Relaxed crystal structures

LiSrAs (P4/nmm), relaxed in r2SCAN:
{"group": "P4/nmm", "origin": 2, "cell": {"a": 4.473, "c": 7.001}, "sites": [["Sr", "2c", 0.25, 0.25, 0.3217], ["As", "2c", 0.25, 0.25, 0.781], ["Li", "2a", 0.75, 0.25, 0]]}

SrHF (P4/nmm), relaxed in r2SCAN:
{"group": "P4/nmm", "origin": 2, "cell": {"a": 3.896, "c": 6.298}, "sites": [["Sr", "2c", 0.25, 0.25, 0.2328], ["H", "2c", 0.25, 0.25, 0.6323], ["F", "2a", 0.75, 0.25, 0]]}
